Relaxed point defects in Y4TeO5 (P-3m1)

Each is one defect in a periodic cell, named by the atoms that it adds and removes. Nearby atoms may have rearranged, and its site needn't be the most stable one. Unless it was free, the lattice is the bulk crystal's, which may come from another functional.

Y in place of one Te atom (O35Te6Y29, charge +4, atomic moments summing to 0.7 μB), relaxed in r2SCAN:
70
Lattice="-7.5751 -6.5602 0 -9.4689 3.2801 0 0 0 -12.9449" pbc="T T T"
O -13.217 -3.252 -12.902
O -11.466 -0.122 -12.9
Y -7.507 -4.36 -11.675
Y -1.954 -1.153 -11.71
Y -11.462 -4.318 -11.616
Y -9.532 -1.206 -11.62
Y -13.202 -1.071 -11.573
Y -5.684 -1.049 -11.572
Y -7.547 2.232 -11.635
O -9.485 -5.473 -11.258
O -9.474 1.046 -11.214
O -7.571 -2.189 -11.071
O -15.11 -2.15 -11.062
O -3.809 -2.164 -11.016
O -5.718 1.112 -10.982
O -11.388 -2.202 -10.924
O -7.583 -4.372 -9.385
O -1.892 -1.103 -9.406
O -11.378 -4.377 -9.299
O -13.229 -1.06 -9.254
O -9.474 -1.138 -9.316
O -7.615 2.209 -9.33
O -5.693 -1.075 -9.248
Y -9.485 -5.464 -9.075
Y -9.479 1.056 -9.029
Y -15.131 -2.154 -8.892
Y -7.576 -2.18 -8.829
Y -3.793 -2.174 -8.783
Y -5.695 1.11 -8.767
Y -11.368 -2.196 -8.724
Te -9.298 -3.538 -6.485
Te -5.83 -3.384 -6.472
Te -13.408 -3.276 -6.47
Y -0.325 -0.083 -6.468
Te -3.567 0.015 -6.472
Te -11.224 0.158 -6.47
Te -7.762 0.197 -6.487
Y -11.375 -4.374 -4.162
Y -13.275 -1.101 -4.199
Y -5.69 -1.111 -4.219
Y -9.484 -1.075 -4.135
Y -7.594 -4.341 -3.95
Y -7.546 2.177 -4.025
Y -1.926 -1.113 -3.864
O -11.358 -2.183 -3.715
O -5.659 1.055 -3.688
O -15.197 -2.19 -3.623
O -7.605 -2.15 -3.643
O -3.811 -2.211 -3.644
O -9.469 1.12 -3.559
O -9.479 -5.474 -3.55
O -13.275 -1.124 -1.982
O -5.688 -1.128 -2.007
O -11.381 -4.366 -1.933
O -9.492 -1.059 -1.906
O -7.512 2.176 -1.861
O -7.606 -4.324 -1.77
O -1.916 -1.103 -1.669
Y -11.388 -2.176 -1.383
Y -5.641 1.012 -1.366
Y -3.894 -2.267 -1.333
Y -15.13 -2.191 -1.316
Y -7.577 -2.09 -1.339
Y -9.389 1.092 -1.264
Y -9.528 -5.398 -1.248
O -7.489 -0.034 -0.077
O -16.885 -3.262 -0.004
O -5.629 -3.264 -0.025
O -9.6 -3.196 -0.001
O -3.946 0.006 -0.004

Y in place of one Te atom (O35Te6Y29, charge -2, atomic moments summing to 0.8 μB), loosely relaxed in r2SCAN:
70
Lattice="-7.5751 -6.5602 0 -9.4689 3.2801 0 0 0 -12.9449" pbc="T T T"
O -11.413 -0.066 -12.858
O -7.466 -0.078 -12.936
O -13.057 -3.213 -12.824
O -9.579 -3.159 -12.783
Y -7.68 -4.288 -11.702
Y -7.493 2.114 -11.72
Y -11.353 -4.254 -11.555
Y -13.206 -1.1 -11.606
Y -9.504 -1.11 -11.569
Y -5.675 -1.125 -11.577
Y -1.939 -1.139 -11.635
O -15.215 -2.188 -11.293
O -9.515 -5.487 -11.109
O -9.435 1.098 -11.132
O -5.591 1.061 -11.078
O -3.829 -2.222 -10.995
O -7.591 -2.133 -11.022
O -11.359 -2.131 -10.884
O -7.602 -4.255 -9.461
O -7.441 2.15 -9.475
O -1.967 -1.168 -9.38
O -11.342 -4.338 -9.275
O -13.292 -1.126 -9.317
O -9.47 -1.07 -9.275
O -5.693 -1.085 -9.265
Y -15.271 -2.231 -9.036
Y -9.385 -5.54 -8.866
Y -9.455 1.206 -8.887
Y -7.607 -2.139 -8.76
Y -5.622 1.101 -8.775
Y -11.364 -2.164 -8.68
Y -3.822 -2.243 -8.743
Te -9.394 -3.454 -6.465
Te -5.778 -3.367 -6.51
Te -13.351 -3.237 -6.49
Y -16.431 -3.016 -6.456
Te -3.674 -0.036 -6.5
Te -11.274 0.095 -6.489
Te -7.628 0.212 -6.466
Y -5.7 -1.089 -4.265
Y -11.442 -4.376 -4.194
Y -9.454 -1.172 -4.195
Y -13.234 -1.046 -4.209
Y -1.713 -1.03 -4.122
Y -7.645 -4.523 -3.938
Y -7.71 2.247 -3.902
O -11.381 -2.197 -3.674
O -7.578 -2.197 -3.65
O -3.852 -2.198 -3.709
O -9.661 -5.443 -3.61
O -15.072 -2.087 -3.621
O -9.448 0.9 -3.583
O -5.708 1.091 -3.629
O -5.695 -1.09 -2.037
O -11.361 -4.371 -1.881
O -2.003 -1.251 -1.899
O -13.276 -1.122 -1.897
O -9.507 -1.117 -1.878
O -7.663 -4.25 -1.657
O -7.443 2.172 -1.594
Y -9.455 -5.637 -1.381
Y -11.384 -2.204 -1.364
Y -3.896 -2.229 -1.42
Y -7.574 -2.056 -1.371
Y -5.573 1.007 -1.359
Y -9.515 1.165 -1.359
Y -15.265 -2.182 -1.325
O -3.82 -0.151 -0.081
O -5.693 -3.124 -0.026
O -0.178 -0.072 -0.029
